Relaxed structures from a DFT study of an O vacancy in amorphous In-Ga oxide (In:Ga = 1:2)

They can include metastable forms and reference structures, such as a clean host or a free molecule. Learned potentials proposed many of the starting structures, and made any amorphous part.

A periodic cell (Ga48In24O107, charge +2), relaxed in r2SCAN:
179
Lattice="13.1035 0 0 0 13.1035 0 0 0 13.1035" pbc="T T T"
O 5.452 1.172 0.1
O 3.473 2.82 0.056
In 9.563 9.826 0.148
O 3.007 9.916 0.088
Ga 4.737 6.307 0.24
O 0.554 8.107 0.297
O 8.554 2.827 0.84
Ga 3.499 1.23 1.023
O 6.631 6.822 1.015
O 5.939 9.579 1.04
O 0.793 11.54 0.964
O 10.355 0.706 1.097
O 6.083 3.505 1.106
O 3.704 7.796 1.21
O 11.031 10.929 1.248
In 7.707 4.977 1.345
In 7.025 1.491 1.439
Ga 4.203 9.567 1.459
O 11.675 3.269 1.592
Ga 11.624 5.198 1.642
Ga 0.464 3.071 1.677
Ga 10.082 2.442 1.79
O 4.343 5.418 1.899
O 8.395 9.625 1.879
O 1.758 1.857 2.042
O 9.719 5.286 2.116
Ga 0.28 7.854 2.117
Ga 6.921 8.342 2.099
O 7.042 12.661 2.343
O 0.321 4.721 2.517
O 11.869 6.87 2.494
In 11.007 12.458 2.576
O 3.999 0.694 2.672
Ga 5.171 3.897 2.673
In 1.435 10.895 2.818
Ga 3.638 6.828 2.888
O 3.336 10.111 2.949
Ga 7.984 11.172 2.88
O 1.76 7.029 3.05
O 0.054 9.399 3.133
O 6.398 2.17 3.433
O 6.767 4.801 3.428
O 9.533 2.495 3.528
In 9.931 6.756 3.513
O 5.096 8.129 3.464
O 7.827 7.505 3.551
Ga 2.743 1.642 3.713
O 3.724 3.31 3.705
O 9.49 11.805 3.823
In 5.659 0.215 3.913
O 11.953 0.603 3.863
Ga 0.767 5.735 3.988
O 1.637 12.55 3.964
O 7.214 10.189 4.25
O 10.083 8.533 4.511
Ga 4.348 9.559 4.547
In 7.81 3.273 4.553
O 4.155 6.018 4.581
In 6.205 6.536 4.62
O 4.886 11.429 4.703
In 12.021 9.077 4.858
O 1.35 1.857 4.968
Ga 8.31 8.863 5.021
Ga 0.265 0.258 5.088
In 10.743 1.947 5.148
O 12.856 6.858 5.071
Ga 3.519 4.418 5.172
O 3.988 0.892 5.267
O 12.069 3.71 5.306
O 1.677 4.698 5.291
O 9.895 5.612 5.365
O 7.066 12.875 5.447
O 11.67 11.107 5.527
O 2.768 9.829 5.608
Ga 9.865 11.532 5.644
In 3.006 12.037 5.561
Ga 6.434 11.094 5.816
Ga 0.657 3.25 5.924
O 5.527 9.296 6.027
O 8.809 2.25 6.063
O 7.516 7.489 6.143
O 7.217 4.814 6.186
O 12.158 1.019 6.407
Ga 11.331 5.01 6.406
O 8.772 10.174 6.351
O 4.597 3.683 6.484
O 1.099 12.386 6.512
Ga 8.589 6.01 6.642
Ga 4.593 1.796 6.733
Ga 7.878 0.774 6.827
Ga 0.352 7.288 6.799
O 12.726 8.956 6.797
O 9.504 12.809 6.907
O 4.981 6.519 7.168
O 2.087 7.634 7.345
In 12.888 10.995 7.345
Ga 2.773 9.496 7.423
Ga 5.939 4.888 7.533
Ga 5.849 8.211 7.462
O 3.607 11.697 7.547
O 6.195 1.467 7.552
O 12.577 5.846 7.55
O 6.67 11.329 7.654
O 0.573 2.968 7.765
O 10.666 3.943 7.794
O 3.284 1.509 8.043
Ga 3.301 6.43 7.977
Ga 12.759 1.41 8.086
O 2.502 4.803 8.107
O 9.647 6.295 8.076
Ga 8.238 10.253 8.17
O 4.248 8.966 8.478
O 1.466 10.247 8.54
O 7.084 8.85 8.646
Ga 2.594 12.927 8.55
O 8.483 1.37 8.684
Ga 9.822 2.631 8.744
O 7.013 6.121 8.85
O 9.767 9.17 8.865
O 0.756 0.166 8.986
In 0.536 4.72 9.015
O 11.638 11.392 8.955
In 10.055 12.831 9.024
O 11.242 1.445 9.136
O 5.498 3.993 9.071
In 5.166 11.284 9.062
In 3.515 3.225 9.196
Ga 10.48 5.131 9.39
In 8.591 7.544 9.393
O 8.645 11.436 9.521
In 6.6 1.91 9.638
O 3.784 6.575 9.794
Ga 11.005 9.926 9.936
O 9.201 3.861 9.995
O 3.506 12.268 10.036
O 12.008 4.208 10.197
Ga 1.099 9.72 10.236
O 0.695 6.356 10.443
Ga 4.152 8.518 10.374
O 6.338 12.865 10.435
In 5.866 5.79 10.473
O 12.549 8.978 10.507
O 2.212 4.05 10.643
O 10.433 6.58 10.602
O 4.67 2.173 10.705
Ga 0.582 0.121 10.831
O 5.181 10.046 10.758
Ga 2.396 5.924 10.933
O 2.385 8.655 11.001
Ga 7.945 12.114 11.087
O 9.295 0.272 11.227
O 1.925 1.237 11.204
O 0.989 11.342 11.341
O 8.03 7.832 11.415
In 4.516 0.227 11.481
O 7.117 2.763 11.494
O 10.69 10.6 11.622
O 5.193 7.56 11.719
Ga 8.791 3.438 11.831
In 12.288 7.24 11.762
O 12.22 0.117 11.936
Ga 2.037 2.831 12.04
Ga 12.02 3.864 12.011
O 10.547 2.723 12.133
O 5.197 4.891 12.13
In 6.532 9.188 12.102
Ga 9.361 6.757 12.161
Ga 10.584 0.877 12.343
O 7.867 10.789 12.331
Ga 5.361 3.026 12.435
O 8.561 5.163 12.51
O 2.835 6.326 12.606
In 12.295 11.233 12.744
Ga 2.164 11.465 12.833
O 0.455 3.225 12.869
O 11.819 5.469 12.904
Ga 2.357 8.112 12.908
O 10.476 7.937 12.998
O 3.311 12.792 13.102

A periodic cell (Ga48In24O107, charge +2), relaxed in HSE06:
179
Lattice="13.1035 0 0 0 13.1035 0 0 0 13.1035" pbc="T T T"
O 3.476 2.81 0.05
O 5.467 1.185 0.122
In 9.588 9.848 0.15
O 3.045 9.918 0.075
Ga 4.734 6.309 0.237
O 0.563 8.1 0.304
O 8.546 2.816 0.856
Ga 3.485 1.24 1.036
O 6.648 6.812 1.006
O 5.946 9.551 1.008
O 0.825 11.508 0.959
O 10.364 0.717 1.098
O 6.089 3.519 1.119
O 3.697 7.795 1.208
O 11.045 10.954 1.25
In 7.717 4.977 1.349
In 7.016 1.504 1.468
Ga 4.219 9.549 1.466
O 11.673 3.281 1.583
Ga 11.618 5.21 1.637
Ga 0.463 3.087 1.671
Ga 10.085 2.451 1.788
O 4.352 5.434 1.901
O 8.399 9.668 1.861
O 1.761 1.881 2.049
Ga 6.974 8.347 2.043
O 9.719 5.297 2.127
Ga 0.285 7.851 2.122
O 7.027 12.674 2.363
O 0.306 4.724 2.522
O 11.86 6.883 2.479
In 10.974 12.47 2.578
O 3.999 0.71 2.681
Ga 5.178 3.922 2.678
In 1.447 10.898 2.824
Ga 3.638 6.836 2.892
O 3.343 10.123 2.939
Ga 7.968 11.187 2.893
O 1.762 7.017 3.05
O 0.077 9.396 3.144
O 6.409 2.168 3.45
O 6.779 4.806 3.437
O 9.547 2.515 3.527
In 9.94 6.748 3.526
O 7.832 7.528 3.515
O 5.057 8.138 3.469
Ga 2.748 1.653 3.722
O 3.742 3.314 3.706
O 9.477 11.814 3.828
In 5.644 0.224 3.934
O 11.94 0.582 3.866
Ga 0.779 5.723 3.988
O 1.651 12.541 3.969
O 7.217 10.2 4.261
O 10.082 8.523 4.508
Ga 4.335 9.575 4.549
In 7.815 3.27 4.553
O 4.181 6.008 4.575
In 6.21 6.566 4.574
O 4.866 11.44 4.725
In 12.012 9.081 4.842
O 1.346 1.849 4.965
Ga 8.306 8.86 5.016
Ga 0.261 0.251 5.075
In 10.749 1.949 5.137
O 12.857 6.84 5.053
Ga 3.538 4.417 5.173
O 3.984 0.906 5.288
O 12.069 3.699 5.315
O 1.691 4.68 5.283
O 9.908 5.611 5.369
O 11.636 11.076 5.538
O 7.039 12.877 5.469
O 2.777 9.848 5.635
Ga 9.846 11.52 5.648
In 2.991 12.051 5.604
Ga 6.417 11.094 5.821
Ga 0.659 3.242 5.922
O 8.814 2.229 6.033
O 5.531 9.283 6.005
O 7.518 7.457 6.09
O 7.237 4.778 6.212
O 12.155 1.028 6.394
Ga 11.324 4.987 6.415
O 8.767 10.156 6.358
O 4.6 3.689 6.49
O 1.049 12.351 6.478
Ga 8.586 5.995 6.629
Ga 7.877 0.784 6.827
Ga 4.594 1.81 6.754
Ga 0.331 7.264 6.776
O 12.751 8.946 6.757
O 9.484 12.798 6.906
O 4.976 6.516 7.191
O 2.072 7.584 7.32
In 12.875 10.972 7.334
Ga 2.714 9.417 7.415
Ga 5.954 4.894 7.544
O 12.57 5.832 7.546
Ga 5.802 8.226 7.456
O 6.196 1.471 7.572
O 3.612 11.811 7.578
O 6.641 11.288 7.66
O 0.555 2.97 7.759
O 10.651 3.937 7.804
Ga 3.298 6.408 7.985
Ga 12.765 1.399 8.072
O 3.29 1.563 8.073
O 2.49 4.796 8.138
O 9.634 6.285 8.071
Ga 8.222 10.235 8.171
O 4.21 8.953 8.458
O 1.45 10.21 8.53
O 7.083 8.811 8.604
Ga 2.628 12.999 8.619
O 8.489 1.38 8.684
Ga 9.839 2.621 8.771
O 7.013 6.088 8.866
O 9.743 9.167 8.91
O 11.628 11.373 8.936
O 0.77 0.169 8.982
In 0.528 4.715 9.016
In 10.055 12.82 8.996
O 11.247 1.42 9.123
O 5.49 4.001 9.078
In 5.146 11.315 9.06
In 3.531 3.249 9.234
Ga 10.474 5.129 9.389
In 8.576 7.525 9.372
O 8.638 11.447 9.493
In 6.61 1.913 9.646
O 3.77 6.581 9.797
Ga 11.004 9.924 9.947
O 9.217 3.853 10.01
O 3.534 12.3 10.08
O 12.009 4.206 10.198
Ga 1.088 9.722 10.238
O 0.684 6.347 10.447
Ga 4.137 8.519 10.364
In 5.852 5.808 10.475
O 12.546 8.968 10.502
O 6.356 12.868 10.453
O 10.434 6.571 10.599
O 4.692 2.172 10.72
O 2.224 4.062 10.663
O 5.198 10.027 10.706
Ga 0.579 0.123 10.828
Ga 2.383 5.931 10.937
O 2.379 8.667 11.002
Ga 7.963 12.103 11.074
O 9.317 0.245 11.227
O 1.894 1.27 11.171
O 0.998 11.347 11.343
O 7.981 7.771 11.378
In 4.565 0.24 11.516
O 7.128 2.764 11.495
O 10.731 10.603 11.637
O 5.179 7.567 11.709
Ga 8.794 3.441 11.839
In 12.279 7.239 11.758
O 12.231 0.123 11.945
Ga 2.036 2.834 12.043
Ga 12.017 3.87 12.013
O 10.548 2.722 12.14
O 5.216 4.898 12.132
Ga 9.343 6.758 12.136
In 6.532 9.177 12.064
Ga 10.587 0.877 12.343
O 7.89 10.746 12.285
Ga 5.373 3.032 12.444
O 8.596 5.153 12.538
O 2.842 6.34 12.598
In 12.314 11.26 12.762
Ga 2.191 11.459 12.825
O 0.456 3.234 12.87
O 11.829 5.476 12.901
Ga 2.361 8.121 12.908
O 10.444 7.951 12.964
O 3.294 12.826 13.085

A periodic cell (Ga48In24O107, charge +2), relaxed in r2SCAN:
179
Lattice="13.1035 0 0 0 13.1035 0 0 0 13.1035" pbc="T T T"
O 3.036 10.005 0.047
O 3.066 12.773 0.063
Ga 4.5 6.252 0.176
O 3.315 2.74 0.287
In 9.199 10.423 0.301
O 0.633 8.264 0.464
In 7.494 0.959 0.779
O 0.485 11.238 0.873
O 10.915 0.797 1.141
Ga 2.925 1.096 1.138
O 6.343 6.504 1.06
O 8.436 8.635 1.08
O 5.881 9.534 1.073
O 8.574 2.724 1.184
O 5.924 3.37 1.171
O 3.591 7.812 1.194
O 9.665 5.972 1.313
In 7.621 4.739 1.429
Ga 11.627 5.39 1.523
Ga 4.109 9.567 1.557
O 10.929 10.08 1.623
Ga 0.296 3.12 1.685
O 11.516 3.499 1.73
O 3.881 5.379 1.729
O 8.962 11.995 1.676
Ga 4.255 3.631 1.883
Ga 6.778 8.123 1.914
Ga 10.163 2.324 1.994
O 1.456 1.755 2.128
In 10.084 7.983 2.2
O 0.417 4.83 2.336
Ga 0.533 7.843 2.303
O 11.96 7.01 2.387
In 11.02 12.09 2.353
O 4.03 0.913 2.562
O 7.053 0.272 2.709
Ga 3.641 6.827 2.92
O 3.18 10.272 2.948
In 1.215 11.113 2.864
O 1.811 6.925 3.277
O 0.184 9.353 3.307
O 4.869 8.254 3.367
Ga 8.136 12.027 3.351
O 3.563 3.233 3.539
O 7.609 7.669 3.486
O 12.675 12.433 3.457
O 7.42 4.663 3.556
Ga 2.701 1.515 3.8
O 9.807 2.285 3.806
In 5.46 0.245 3.94
O 2.072 12.702 3.968
Ga 0.672 5.513 4.055
O 10.062 8.671 4.204
O 7.54 10.476 4.162
O 9.789 12.333 4.24
O 4.493 5.906 4.409
Ga 4.293 9.604 4.491
In 6.505 6.264 4.616
O 4.944 11.432 4.705
Ga 8.304 8.846 4.839
Ga 0.376 0.114 4.939
In 8.66 3.73 4.899
In 12.019 8.867 4.898
O 1.318 1.807 4.989
O 12.53 4.119 4.997
Ga 3.742 4.356 5.003
O 12.834 6.808 5.082
O 4.036 0.957 5.303
O 1.942 4.739 5.288
O 9.929 5.438 5.338
In 10.216 1.018 5.398
O 7.133 12.881 5.395
O 2.868 9.847 5.699
O 11.652 10.831 5.713
In 3.066 12.008 5.689
Ga 0.852 3.326 5.848
Ga 6.538 11.059 5.76
Ga 9.931 11.267 5.834
O 5.713 9.339 5.923
O 12.151 0.887 6.054
O 7.649 7.505 6.072
Ga 11.518 5.014 6.233
O 8.841 2.242 6.416
O 4.699 3.645 6.356
O 7.439 4.905 6.442
O 8.756 10.015 6.444
O 1.054 12.225 6.386
Ga 8.832 6.183 6.63
Ga 4.588 1.879 6.813
Ga 0.471 7.168 6.771
O 12.833 8.81 6.845
O 9.523 12.689 6.981
Ga 7.641 0.302 7.178
O 2.245 7.468 7.195
O 5.189 6.513 7.269
Ga 5.941 8.277 7.406
Ga 2.759 9.273 7.42
In 12.952 10.843 7.377
O 12.681 5.772 7.532
O 0.547 2.921 7.61
O 10.703 4.027 7.612
O 3.72 12.001 7.624
O 6.071 1.213 7.654
O 6.851 11.492 7.673
Ga 12.782 1.328 7.77
Ga 6.293 5.061 7.9
Ga 3.451 6.3 7.932
O 3.273 1.666 8.142
O 9.783 6.461 8.119
Ga 9.601 2.599 8.177
O 2.575 4.729 8.168
Ga 8.339 10.269 8.316
O 4.336 9.023 8.382
O 1.537 10.139 8.523
O 11.144 1.536 8.551
O 7.184 8.838 8.642
Ga 2.646 0.001 8.698
O 8.44 1.17 8.828
O 0.744 0.205 8.871
O 5.655 3.759 8.976
In 0.56 4.577 8.955
O 11.739 11.32 9.029
In 5.14 11.313 9.058
In 10.315 12.896 9.143
Ga 10.472 5.035 9.245
O 9.785 9.256 9.186
In 3.642 3.337 9.345
O 7.138 6.064 9.257
In 6.535 1.878 9.631
In 8.694 7.533 9.56
O 9.138 3.753 9.66
O 3.722 6.644 9.735
O 8.818 11.586 9.668
O 11.998 4.186 10.149
O 3.466 12.259 10.126
O 0.689 6.371 10.203
Ga 11.003 10.099 10.242
Ga 4.173 8.437 10.299
Ga 1.122 9.816 10.262
O 6.227 12.86 10.347
Ga 0.337 0.07 10.728
O 2.154 4.051 10.716
O 10.269 6.339 10.696
O 5.212 9.953 10.661
Ga 2.364 5.973 10.826
O 12.572 9.084 10.799
O 4.579 2.166 10.857
O 2.398 8.702 10.966
O 11.634 0.284 11.063
Ga 7.817 12.256 11.064
In 6.55 5.914 11.214
O 0.941 11.425 11.238
O 1.681 1.183 11.268
In 12.201 6.99 11.411
O 7.171 2.691 11.48
Ga 8.806 3.487 11.481
In 4.431 0.169 11.593
O 7.966 7.639 11.586
O 5.145 7.528 11.79
Ga 11.964 3.776 11.95
O 10.724 10.746 11.956
O 10.415 2.745 12.097
Ga 1.937 2.789 12.055
O 5.074 4.788 12.094
In 6.46 9.156 12.146
O 8.766 0.331 12.181
O 7.585 10.868 12.21
O 8.275 5.07 12.339
Ga 10.547 0.87 12.411
Ga 5.483 2.926 12.435
O 2.68 6.392 12.518
Ga 9.409 6.71 12.546
O 11.982 5.399 12.798
O 10.839 7.962 12.797
Ga 1.918 11.412 12.829
O 0.308 3.044 12.888
Ga 2.37 8.219 12.861
O 5.636 1.024 13.036
In 12.238 9.749 13.096

A periodic cell (Ga48In24O107, charge +2), relaxed in HSE06:
179
Lattice="13.1035 0 0 0 13.1035 0 0 0 13.1035" pbc="T T T"
O 3.062 12.801 0.037
O 3.07 10.007 0.067
Ga 4.493 6.258 0.167
O 3.301 2.733 0.3
In 9.208 10.43 0.299
O 0.65 8.29 0.473
In 7.491 0.958 0.801
O 0.516 11.232 0.868
O 6.372 6.49 1.022
O 10.896 0.787 1.141
Ga 2.916 1.092 1.149
O 8.482 8.645 1.09
O 5.892 9.5 1.064
O 8.569 2.71 1.202
O 5.926 3.387 1.158
O 3.599 7.801 1.182
O 9.68 5.982 1.311
In 7.628 4.729 1.431
Ga 11.635 5.385 1.516
Ga 4.127 9.535 1.601
O 10.949 10.1 1.609
Ga 0.294 3.116 1.682
O 11.516 3.493 1.72
O 3.897 5.385 1.724
O 8.966 11.973 1.692
Ga 4.248 3.635 1.853
Ga 6.83 8.101 1.861
Ga 10.168 2.32 1.996
O 1.447 1.75 2.131
In 10.14 7.998 2.166
O 0.401 4.817 2.342
Ga 0.543 7.849 2.303
O 11.979 7.007 2.371
In 11.01 12.094 2.363
O 4.006 0.86 2.573
O 7.029 0.238 2.709
Ga 3.642 6.826 2.92
O 3.172 10.31 2.941
In 1.209 11.113 2.863
O 1.813 6.911 3.256
O 0.189 9.351 3.314
O 4.786 8.293 3.359
Ga 8.129 12.017 3.356
O 3.58 3.208 3.508
O 7.542 7.677 3.482
O 12.663 12.421 3.458
O 7.464 4.669 3.557
Ga 2.699 1.498 3.806
O 9.82 2.283 3.806
In 5.441 0.209 3.944
Ga 0.674 5.511 4.05
O 2.049 12.69 3.993
O 10.059 8.653 4.176
O 7.542 10.471 4.169
O 9.776 12.34 4.247
O 4.528 5.894 4.388
Ga 4.256 9.62 4.505
In 6.531 6.239 4.627
O 4.927 11.426 4.736
Ga 8.302 8.832 4.811
Ga 0.362 0.109 4.941
In 8.694 3.739 4.895
In 12.009 8.866 4.885
O 1.317 1.798 4.991
O 12.547 4.128 5.01
Ga 3.757 4.343 4.963
O 12.852 6.818 5.061
O 4.033 0.941 5.305
O 1.958 4.721 5.255
In 10.208 1.019 5.401
O 9.949 5.426 5.363
O 7.118 12.86 5.407
O 2.85 9.864 5.719
O 11.615 10.806 5.721
In 3.041 12.014 5.714
Ga 0.869 3.324 5.842
Ga 6.535 11.035 5.764
Ga 9.905 11.269 5.835
O 5.701 9.326 5.928
O 12.139 0.894 6.05
O 7.683 7.495 6.037
O 4.686 3.624 6.318
Ga 11.531 4.994 6.253
O 8.881 2.28 6.402
O 8.73 10.025 6.446
O 1.02 12.215 6.391
O 7.441 4.922 6.457
Ga 8.844 6.187 6.633
Ga 0.475 7.172 6.747
Ga 4.584 1.877 6.808
O 12.83 8.808 6.817
O 9.504 12.694 6.975
Ga 7.611 0.26 7.197
O 2.244 7.464 7.182
O 5.192 6.517 7.305
Ga 5.9 8.294 7.425
Ga 2.735 9.269 7.428
In 12.932 10.825 7.365
O 12.696 5.781 7.522
O 0.54 2.93 7.603
O 10.726 4.027 7.635
O 3.686 12.01 7.646
O 6.054 1.191 7.659
O 6.828 11.479 7.686
Ga 12.778 1.335 7.765
Ga 6.317 5.085 7.932
Ga 3.446 6.306 7.94
O 3.277 1.682 8.149
O 9.768 6.452 8.138
Ga 9.609 2.597 8.171
O 2.571 4.738 8.189
Ga 8.325 10.254 8.321
O 4.31 9.018 8.383
O 11.137 1.517 8.545
O 1.502 10.116 8.522
O 7.185 8.811 8.629
Ga 2.638 0.032 8.718
O 8.426 1.178 8.803
O 0.74 0.225 8.879
O 5.648 3.74 8.931
In 0.555 4.586 8.948
O 11.719 11.305 9.012
In 5.124 11.355 9.07
In 10.31 12.882 9.119
O 9.758 9.256 9.215
In 3.647 3.346 9.344
Ga 10.475 5.033 9.256
O 7.146 6.046 9.312
In 6.536 1.887 9.614
In 8.689 7.525 9.573
O 9.155 3.746 9.658
O 3.694 6.663 9.738
O 8.803 11.602 9.655
O 3.483 12.307 10.136
O 12.008 4.19 10.152
O 0.678 6.361 10.22
Ga 11.002 10.091 10.243
Ga 4.161 8.445 10.299
Ga 1.114 9.823 10.268
O 6.231 12.874 10.357
O 5.216 9.958 10.629
Ga 0.33 0.073 10.735
O 2.172 4.053 10.722
O 10.276 6.343 10.704
Ga 2.357 5.969 10.828
O 12.57 9.086 10.801
O 4.59 2.188 10.86
O 2.4 8.73 10.977
O 11.625 0.271 11.067
Ga 7.818 12.261 11.068
O 0.957 11.431 11.242
O 1.655 1.202 11.264
In 6.576 5.943 11.27
O 7.178 2.707 11.449
In 12.201 6.99 11.415
Ga 8.815 3.491 11.471
In 4.444 0.206 11.602
O 7.977 7.647 11.605
O 5.151 7.545 11.778
Ga 11.966 3.776 11.95
O 10.728 10.727 11.958
O 10.417 2.742 12.092
Ga 1.937 2.795 12.056
O 5.09 4.803 12.092
In 6.441 9.18 12.128
O 8.756 0.325 12.203
O 7.603 10.856 12.198
O 8.296 5.064 12.348
Ga 10.539 0.869 12.41
Ga 5.517 2.945 12.42
O 2.686 6.411 12.508
Ga 9.429 6.709 12.552
O 11.977 5.397 12.793
O 10.864 7.957 12.806
Ga 1.951 11.405 12.83
O 0.313 3.06 12.888
Ga 2.382 8.237 12.865
O 5.662 1.046 13.029
In 12.255 9.763 13.094

A periodic cell (Ga48In24O107, charge +2), relaxed in r2SCAN:
179
Lattice="13.1035 0 0 0 13.1035 0 0 0 13.1035" pbc="T T T"
O 3.353 12.743 0.029
O 5.436 1.183 0.083
O 3.451 2.829 0.05
O 2.963 9.9 0.109
In 9.56 9.834 0.161
Ga 4.615 6.259 0.251
O 0.521 8.075 0.288
O 8.536 2.857 0.817
Ga 3.471 1.227 1.004
O 6.638 6.796 0.993
O 0.78 11.554 0.96
O 10.31 0.715 1.093
O 6.057 3.502 1.112
O 5.91 9.566 1.069
O 3.648 7.767 1.222
O 11.023 10.932 1.249
In 7.666 4.953 1.347
In 7.001 1.495 1.426
Ga 4.167 9.532 1.465
Ga 0.458 3.065 1.633
O 11.658 3.262 1.562
Ga 11.613 5.185 1.597
Ga 10.055 2.456 1.783
O 4.32 5.406 1.928
O 8.376 9.608 1.864
O 1.735 1.841 2.017
O 9.682 5.314 2.005
Ga 0.269 7.823 2.114
Ga 6.897 8.308 2.1
O 7.028 12.652 2.317
O 0.313 4.723 2.46
O 11.84 6.85 2.454
In 10.979 12.467 2.568
O 3.982 0.693 2.653
Ga 5.152 3.875 2.691
In 1.406 10.872 2.806
Ga 3.618 6.81 2.926
Ga 7.962 11.162 2.867
O 3.302 10.084 2.951
O 1.736 7.008 3.066
O 0.029 9.371 3.117
O 6.381 2.152 3.431
In 9.899 6.754 3.446
O 9.509 2.541 3.521
O 6.734 4.787 3.473
O 7.8 7.475 3.543
O 5.068 8.099 3.463
Ga 2.732 1.634 3.701
O 3.687 3.305 3.687
O 9.474 11.786 3.808
In 5.634 0.191 3.896
O 11.924 0.605 3.855
Ga 0.748 5.69 3.972
O 1.597 12.517 3.96
O 7.2 10.161 4.224
O 10.07 8.519 4.467
Ga 4.316 9.541 4.536
In 7.765 3.258 4.587
O 4.127 6.007 4.632
In 6.174 6.524 4.685
O 4.864 11.402 4.69
In 12.002 9.052 4.848
O 1.333 1.828 4.947
Ga 8.303 8.845 4.997
Ga 0.238 0.242 5.08
In 10.729 1.964 5.13
O 12.824 6.806 5.061
O 3.96 0.852 5.244
Ga 3.509 4.379 5.198
O 12.08 3.699 5.264
O 1.659 4.673 5.271
O 9.932 5.586 5.28
O 7.076 12.823 5.396
O 11.65 11.083 5.521
O 2.746 9.824 5.6
Ga 9.847 11.516 5.628
In 2.978 12.025 5.555
Ga 6.416 11.066 5.785
Ga 0.656 3.223 5.907
O 5.528 9.248 5.983
O 8.787 2.208 6.055
O 7.558 7.473 6.125
O 7.246 4.816 6.277
O 8.765 10.149 6.333
O 12.133 1.018 6.394
Ga 11.371 5.021 6.354
O 4.531 3.602 6.479
O 1.068 12.381 6.516
Ga 8.657 6.008 6.554
Ga 4.572 1.76 6.719
Ga 7.846 0.721 6.808
Ga 0.383 7.263 6.768
O 12.746 8.93 6.767
O 9.473 12.769 6.909
O 5.08 6.518 7.253
O 2.121 7.617 7.296
In 12.869 10.972 7.334
Ga 2.751 9.496 7.414
O 6.154 1.301 7.527
O 12.597 5.833 7.54
Ga 5.807 8.27 7.486
O 3.57 11.678 7.545
O 6.63 11.265 7.631
O 0.565 2.959 7.744
O 10.653 3.931 7.723
Ga 6.153 5.013 7.787
O 9.703 6.297 8.001
Ga 3.347 6.436 7.978
Ga 12.743 1.406 8.073
O 3.278 1.493 8.057
O 2.524 4.819 8.078
Ga 8.223 10.251 8.147
O 4.239 8.991 8.459
O 1.436 10.221 8.535
O 7.119 8.804 8.625
Ga 2.581 12.93 8.551
O 8.461 1.356 8.666
Ga 9.792 2.621 8.669
O 9.791 9.197 8.857
O 0.749 0.193 9.001
O 5.618 3.804 8.995
In 0.569 4.704 8.996
O 11.642 11.407 8.958
In 10.035 12.831 9.017
O 11.215 1.448 9.107
In 3.598 3.274 9.124
O 7.123 6.039 9.089
In 5.132 11.276 9.059
Ga 10.495 5.105 9.326
In 8.671 7.543 9.329
O 8.619 11.433 9.501
In 6.564 1.897 9.591
O 3.738 6.627 9.785
Ga 11.019 9.945 9.943
O 9.212 3.846 9.953
O 3.473 12.241 10.04
O 12.01 4.196 10.15
Ga 1.102 9.717 10.242
O 0.699 6.325 10.449
Ga 4.149 8.442 10.366
O 6.299 12.833 10.429
O 12.547 8.974 10.506
O 2.228 4.024 10.589
O 10.414 6.563 10.556
O 4.631 2.172 10.707
O 5.178 9.983 10.723
Ga 0.562 0.112 10.837
Ga 2.427 5.901 10.902
In 6.495 5.95 11.02
O 2.38 8.661 11.016
Ga 7.912 12.1 11.066
O 9.261 0.255 11.23
O 1.918 1.166 11.317
O 0.972 11.335 11.345
O 7.924 7.675 11.376
In 4.474 0.234 11.47
O 7.098 2.738 11.473
O 10.681 10.6 11.628
In 12.305 7.221 11.728
Ga 8.772 3.39 11.778
O 5.165 7.562 11.813
O 12.188 0.114 11.929
Ga 2.039 2.83 11.999
Ga 12.004 3.852 11.96
O 10.525 2.716 12.109
O 5.174 4.894 12.12
Ga 9.389 6.709 12.14
In 6.486 9.202 12.133
Ga 10.552 0.866 12.339
O 7.866 10.743 12.292
Ga 5.332 3.021 12.405
O 8.368 5.173 12.353
O 2.775 6.294 12.606
In 12.289 11.236 12.746
O 0.447 3.255 12.824
O 11.711 5.458 12.844
Ga 2.158 11.467 12.832
O 10.438 7.938 12.948
Ga 2.325 8.099 12.897
